Relaxed structures: P63mc CdS(11-20) on I-42d CuGaS2(101)

2 cells of CdS(11-20) on 3 of CuGaS2(101), with [0001] along [11-1]; the film is strained by +0.9% and −4.8% in the plane and +2.2% along its normal. The learned potential PET-MAD placed the film on the substrate, for up to three pairs of terminations. DFT then relaxed up to 6 Å on each side of the interface, with the rest of the substrate held and the rest of the film rigid, and the same atoms of each slab alone.

The interface (36 Cd, 30 Cu, 30 Ga and 96 S atoms), relaxed in r2SCAN+rVV10:
192
Lattice="-2.6528 5.8653 0 -13.2638 -5.8653 0 0 0 56" pbc="T T F"
S -12.258 1.563 7.182
S -6.952 1.563 7.182
S -1.647 1.563 7.182
Cu -13.337 -5.598 7.736
Cu -10.684 0.267 7.736
Cu -5.378 0.267 7.736
Cu -13.569 -3.011 8.388
Cu -8.263 -3.011 8.388
Cu -5.611 2.854 8.388
S -14.495 -0.915 8.688
S -9.19 -0.915 8.688
S -3.884 -0.915 8.688
Ga -13.179 0.956 9.139
Ga -7.873 0.956 9.139
Ga -2.568 0.956 9.139
S -11.903 -3.18 9.845
S -9.251 2.685 9.845
S -3.945 2.685 9.845
Ga -10.619 -1.379 10.434
Ga -5.313 -1.379 10.434
Ga -2.66 4.486 10.434
S -11.946 0.38 11.018
S -6.64 0.38 11.018
S -1.335 0.38 11.018
Cu -13.263 -3.727 11.596
Cu -10.61 2.138 11.596
Cu -5.305 2.138 11.596
S -14.588 -1.967 12.195
S -9.282 -1.967 12.195
S -6.629 3.899 12.195
Cu -13.264 -0.2 12.786
Cu -7.958 -0.2 12.786
Cu -2.653 -0.2 12.786
S -11.937 -4.301 13.376
S -9.285 1.565 13.376
S -3.979 1.565 13.376
Ga -10.611 -2.533 13.97
Ga -7.958 3.332 13.97
Ga -2.653 3.332 13.97
S -11.94 -0.767 14.561
S -6.634 -0.767 14.561
S -3.982 5.098 14.561
Ga -13.264 -4.866 15.152
Ga -10.611 0.999 15.152
Ga -5.306 0.999 15.152
S -9.285 -3.099 15.746
S -6.632 2.767 15.746
S -1.326 2.767 15.746
Cu -13.264 -1.333 16.335
Cu -7.958 -1.333 16.335
Cu -5.306 4.532 16.335
S -14.588 0.433 16.927
S -9.282 0.433 16.927
S -3.977 0.433 16.927
Cu -10.611 -3.666 17.518
Cu -7.958 2.199 17.518
Cu -2.653 2.199 17.518
S -11.937 -1.901 18.108
S -6.632 -1.901 18.108
S -3.979 3.964 18.108
Ga -10.611 -0.134 18.701
Ga -5.306 -0.134 18.701
Ga -2.653 5.732 18.701
S -11.94 1.633 19.293
S -6.634 1.633 19.293
S -1.329 1.633 19.293
Ga -13.264 -2.466 19.884
Ga -7.958 -2.466 19.884
Ga -5.306 3.399 19.884
S -14.59 -0.699 20.478
S -9.285 -0.699 20.478
S -3.979 -0.699 20.478
Cu -13.264 1.066 21.067
Cu -7.958 1.066 21.067
Cu -2.653 1.066 21.067
S -11.935 -3.033 21.659
S -9.282 2.832 21.659
S -3.977 2.832 21.659
Cu -10.611 -1.267 22.25
Cu -5.306 -1.267 22.25
Cu -2.653 4.599 22.25
S -11.937 0.499 22.84
S -6.632 0.499 22.84
S -1.326 0.499 22.84
Ga -13.264 -3.599 23.433
Ga -10.611 2.266 23.433
Ga -5.306 2.266 23.433
S -14.593 -1.833 24.025
S -9.287 -1.833 24.025
S -6.634 4.032 24.025
Ga -13.256 -0.075 24.621
Ga -7.953 -0.072 24.611
Ga -2.65 -0.061 24.596
S -11.921 -4.171 25.206
S -9.277 1.706 25.205
S -3.963 1.704 25.2
Cu -10.583 -2.423 25.823
Cu -7.936 3.463 25.831
Cu -2.632 3.472 25.833
S -11.922 -0.655 26.387
S -6.632 -0.632 26.402
S -3.988 5.251 26.351
Cu -13.18 -4.787 27.002
Cu -10.645 1.149 26.956
Cu -5.214 1.066 26.99
S -6.486 2.914 27.515
S -14.537 -3.03 27.558
S -9.301 -2.972 27.646
Ga -13.263 -1.209 28.162
Ga -7.992 -1.175 28.172
Ga -2.685 -1.026 28.159
S -9.364 0.544 28.734
S -14.564 0.504 28.805
Ga -8.235 2.431 28.77
S -4.029 0.654 28.89
Ga -2.678 2.447 29.31
Ga -10.644 -3.625 29.409
S -3.685 4.44 29.612
S -6.498 -1.732 29.823
S -12.167 -2.041 29.977
S -9.694 -4.158 31.481
S -2.232 2.064 31.61
Cd -11.124 -0.541 31.718
S -6.267 3.884 31.829
Cd -1.677 -0.409 31.875
S -8.722 -0.149 31.859
Cd -7.835 -2.472 31.95
Cd -4.705 2.025 32.166
Cd -11.259 -4.24 33.554
Cd -14.635 -2.371 33.642
S -12.18 -1.889 33.69
S -15.804 -0.121 33.657
Cd -4.584 -1.598 34.074
Cd -8.116 0.572 34.11
S -5.569 0.744 34.102
S -9.289 2.825 34.072
S -12.698 1.353 35.828
S -2.143 2.408 35.843
Cd -11.57 -0.914 35.932
Cd -1.132 0.075 35.881
Cd -8.088 -2.935 36.094
S -9.071 -0.613 36.101
Cd -4.63 2.016 36.054
S -5.712 4.303 36.074
Cd -11.208 -4.35 38.087
Cd -14.749 -2.397 38.085
S -12.252 -2.04 38.085
Cd -4.576 -1.417 38.087
S -15.814 -0.096 38.087
Cd -8.117 0.536 38.085
S -5.62 0.893 38.085
S -9.182 2.836 38.087
Cd -7.892 -2.884 40.208
Cd -11.433 -0.93 40.206
S -8.936 -0.574 40.206
Cd -1.26 0.049 40.208
S -12.498 1.37 40.208
Cd -4.801 2.002 40.206
S -2.304 2.359 40.206
S -5.866 4.303 40.208
Cd -11.208 -4.35 42.33
Cd -14.749 -2.397 42.327
S -12.252 -2.04 42.327
Cd -4.576 -1.417 42.33
S -15.814 -0.096 42.329
Cd -8.117 0.536 42.327
S -5.62 0.893 42.327
S -9.182 2.836 42.329
Cd -7.939 -2.875 44.397
Cd -11.419 -0.897 44.4
Cd -1.307 0.057 44.397
Cd -4.787 2.036 44.4
S -8.923 -0.539 44.472
S -12.534 1.381 44.477
S -2.291 2.393 44.472
S -5.902 4.313 44.477
S -12.227 -2.018 46.517
S -15.851 -0.099 46.516
S -5.595 0.915 46.517
S -9.22 2.833 46.516
Cd -14.735 -2.387 46.646
Cd -8.103 0.545 46.646
Cd -11.236 -4.362 46.651
Cd -4.604 -1.43 46.651
Cd -8.396 -2.775 48.191
Cd -11.185 -0.496 48.199
Cd -1.764 0.158 48.191
Cd -4.554 2.436 48.199
S -8.824 -0.445 48.827
S -12.659 1.362 48.823
S -2.192 2.487 48.827
S -6.027 4.295 48.823

The strained slab of P63mc CdS(11-20) alone (36 Cd and 36 S atoms), relaxed in r2SCAN+rVV10:
72
Lattice="-2.6528 5.8653 0 -13.2638 -5.8653 0 0 0 30.24" pbc="T T F"
S -8.823 -0.446 6.501
S -12.661 1.354 6.505
S -2.191 2.487 6.501
S -6.029 4.287 6.505
Cd -8.4 -2.777 7.13
Cd -11.183 -0.498 7.135
Cd -1.769 0.156 7.129
Cd -4.551 2.435 7.135
Cd -11.234 -4.372 8.679
Cd -14.73 -2.39 8.682
Cd -4.602 -1.439 8.679
Cd -8.098 0.543 8.682
S -12.224 -2.025 8.811
S -15.855 -0.104 8.808
S -5.592 0.907 8.811
S -9.223 2.829 8.808
Cd -7.937 -2.888 10.928
Cd -11.416 -0.909 10.931
S -8.921 -0.55 10.85
Cd -1.305 0.045 10.928
S -12.533 1.37 10.853
Cd -4.785 2.023 10.931
S -2.289 2.383 10.85
S -5.901 4.302 10.853
Cd -11.21 -4.367 13
Cd -14.751 -2.413 12.998
S -12.254 -2.056 12.997
Cd -4.578 -1.434 13
S -15.816 -0.113 12.999
Cd -8.12 0.52 12.998
S -5.622 0.876 12.997
S -9.184 2.82 12.999
Cd -7.894 -2.9 15.121
Cd -11.435 -0.947 15.119
S -8.938 -0.59 15.118
Cd -1.262 0.033 15.121
S -12.5 1.354 15.121
Cd -4.803 1.986 15.119
S -2.306 2.342 15.118
S -5.868 4.286 15.121
Cd -11.21 -4.367 17.242
Cd -14.751 -2.413 17.24
S -12.254 -2.056 17.239
Cd -4.578 -1.434 17.242
S -15.816 -0.113 17.242
Cd -8.12 0.52 17.24
S -5.622 0.876 17.239
S -9.184 2.82 17.242
Cd -7.941 -2.892 19.31
Cd -11.421 -0.913 19.312
Cd -1.309 0.041 19.31
Cd -4.789 2.019 19.312
S -8.925 -0.556 19.385
S -12.536 1.364 19.39
S -2.293 2.377 19.385
S -5.904 4.297 19.39
S -12.229 -2.034 21.43
S -15.854 -0.116 21.429
S -5.597 0.898 21.43
S -9.222 2.817 21.429
Cd -11.239 -4.379 21.563
Cd -14.737 -2.404 21.558
Cd -4.607 -1.446 21.563
Cd -8.105 0.529 21.558
Cd -8.399 -2.791 23.103
Cd -11.188 -0.513 23.111
Cd -1.767 0.141 23.103
Cd -4.556 2.42 23.111
S -8.826 -0.462 23.739
S -12.662 1.346 23.736
S -2.194 2.471 23.739
S -6.03 4.279 23.736

The interface (36 Cd, 30 Cu, 30 Ga and 96 S atoms), relaxed in r2SCAN+rVV10:
192
Lattice="-2.6528 5.8653 0 -13.2638 -5.8653 0 0 0 56" pbc="T T F"
S -14.59 -0.834 7.208
S -9.284 -0.834 7.208
S -3.979 -0.834 7.208
S -11.998 -3.13 8.195
S -9.345 2.735 8.195
S -4.04 2.735 8.195
Ga -13.644 0.771 8.333
Ga -8.339 0.771 8.333
Ga -3.034 0.771 8.333
Ga -10.619 -1.472 8.887
Ga -5.313 -1.472 8.887
Ga -2.661 4.394 8.887
S -11.863 0.371 9.616
S -6.557 0.371 9.616
S -1.252 0.371 9.616
Cu -13.165 -3.69 10.076
Cu -10.512 2.175 10.076
Cu -5.207 2.175 10.076
S -14.603 -1.992 10.718
S -9.297 -1.992 10.718
S -6.644 3.873 10.718
Cu -13.297 -0.219 11.299
Cu -7.991 -0.219 11.299
Cu -2.686 -0.22 11.299
S -11.937 -4.296 11.911
S -9.284 1.569 11.911
S -3.979 1.569 11.911
Ga -10.611 -2.533 12.5
Ga -7.958 3.332 12.5
Ga -2.653 3.332 12.5
S -11.94 -0.767 13.091
S -6.634 -0.767 13.091
S -3.982 5.098 13.091
Ga -13.264 -4.866 13.683
Ga -10.611 0.999 13.683
Ga -5.306 0.999 13.683
S -9.285 -3.099 14.276
S -6.632 2.767 14.276
S -1.326 2.767 14.276
Cu -13.264 -1.333 14.866
Cu -7.958 -1.333 14.866
Cu -5.306 4.532 14.866
S -14.588 0.433 15.457
S -9.282 0.433 15.457
S -3.977 0.433 15.457
Cu -10.611 -3.666 16.049
Cu -7.958 2.199 16.049
Cu -2.653 2.199 16.049
S -11.937 -1.901 16.638
S -6.632 -1.901 16.638
S -3.979 3.964 16.638
Ga -10.611 -0.134 17.232
Ga -5.306 -0.134 17.232
Ga -2.653 5.732 17.232
S -11.94 1.633 17.823
S -6.634 1.633 17.823
S -1.329 1.633 17.823
Ga -13.264 -2.466 18.415
Ga -7.958 -2.466 18.415
Ga -5.306 3.399 18.415
S -14.59 -0.699 19.008
S -9.285 -0.699 19.008
S -3.979 -0.699 19.008
Cu -13.264 1.066 19.598
Cu -7.958 1.066 19.598
Cu -2.653 1.066 19.598
S -11.935 -3.033 20.189
S -9.282 2.832 20.189
S -3.977 2.832 20.189
Cu -10.611 -1.267 20.781
Cu -5.306 -1.267 20.781
Cu -2.653 4.599 20.781
S -11.937 0.499 21.37
S -6.632 0.499 21.37
S -1.326 0.499 21.37
Ga -13.264 -3.599 21.964
Ga -10.611 2.266 21.964
Ga -5.306 2.266 21.964
S -14.593 -1.833 22.555
S -9.287 -1.833 22.555
S -6.634 4.032 22.555
Ga -13.264 -0.067 23.146
Ga -7.958 -0.067 23.146
Ga -2.653 -0.067 23.146
S -11.937 -4.165 23.74
S -9.285 1.701 23.74
S -3.979 1.701 23.74
Cu -10.611 -2.4 24.329
Cu -7.958 3.466 24.329
Cu -2.653 3.466 24.329
S -11.941 -0.631 24.91
S -6.628 -0.639 24.938
S -3.954 5.249 24.897
Cu -10.605 1.117 25.511
Cu -5.27 1.105 25.542
Cu -13.194 -4.766 25.558
S -6.586 2.917 26.041
S -9.272 -2.981 26.099
S -1.304 2.853 26.066
Ga -13.294 -1.218 26.659
Ga -7.951 -1.224 26.716
Ga -5.286 4.699 26.658
S -9.23 0.594 27.259
S -14.6 0.527 27.387
S -3.986 0.541 27.353
Ga -7.925 2.417 27.804
Ga -10.553 -3.584 27.903
Ga -2.57 2.304 27.89
S -3.787 4.224 28.342
S -11.872 -1.756 28.36
S -6.635 -1.754 28.539
Cu -10.856 0.234 28.685
Cu -5.277 0.084 29.174
Cu -13.236 -5.729 29.287
Cu -5.249 3.132 29.389
S -6.8 1.755 29.624
Cu -13.08 -2.947 29.749
S -1.603 1.643 29.785
S -12.11 1.678 29.782
Cu -7.497 -3.202 30.021
S -15.495 -0.676 31.471
S -5.166 -0.196 31.546
S -11.96 -2.573 31.77
Cd -13.637 0.973 31.802
Cd -7.162 3.283 31.817
S -9.195 1.784 31.87
Cd -7.622 -0.193 32.008
Cd -14.448 -2.856 32.075
Cd -3.612 5.141 33.578
Cd -4.49 1.051 33.666
S -5.499 3.387 33.713
Cd -11.189 -1.65 33.938
S -8.663 -1.414 33.922
S -12.34 0.589 33.943
S -2.037 1.538 33.868
Cd -10.365 2.111 34.049
S -5.271 0.046 35.883
Cd -6.849 3.611 35.861
S -2.406 4.928 35.859
S -12.037 -2.866 35.986
Cd -7.766 -0.293 36.001
Cd -13.731 0.658 36.024
S -8.817 2.011 36.019
Cd -1.27 2.679 35.981
Cd -11.172 -1.779 38.062
S -8.675 -1.422 38.062
S -12.237 0.521 38.064
Cd -4.54 1.154 38.062
S -2.043 1.51 38.062
Cd -10.284 2.133 38.064
S -5.605 3.454 38.064
Cd -3.652 5.065 38.064
S -11.991 -2.889 40.183
Cd -7.856 -0.313 40.184
S -5.359 0.044 40.183
Cd -13.6 0.666 40.186
S -8.921 1.988 40.185
Cd -1.224 2.62 40.184
Cd -6.968 3.599 40.186
S -2.289 4.92 40.185
Cd -11.172 -1.779 42.305
S -8.675 -1.422 42.304
S -12.237 0.521 42.307
Cd -4.54 1.154 42.305
S -2.043 1.51 42.304
Cd -10.284 2.133 42.307
S -5.605 3.454 42.307
Cd -3.652 5.065 42.307
S -11.978 -2.854 44.45
Cd -7.842 -0.28 44.377
S -5.346 0.078 44.45
Cd -13.647 0.675 44.375
Cd -1.21 2.653 44.377
Cd -7.015 3.608 44.375
S -8.957 1.998 44.454
S -2.325 4.931 44.454
S -8.65 -1.4 46.495
S -12.275 0.518 46.493
S -2.018 1.532 46.495
S -5.643 3.451 46.493
Cd -11.158 -1.77 46.623
Cd -4.526 1.163 46.623
Cd -10.312 2.121 46.628
Cd -3.68 5.053 46.628
Cd -14.241 -2.811 48.176
Cd -7.609 0.121 48.176
Cd -14.104 0.775 48.168
Cd -7.472 3.708 48.168
S -11.879 -2.76 48.804
S -5.247 0.172 48.804
S -9.082 1.98 48.8
S -2.451 4.912 48.8
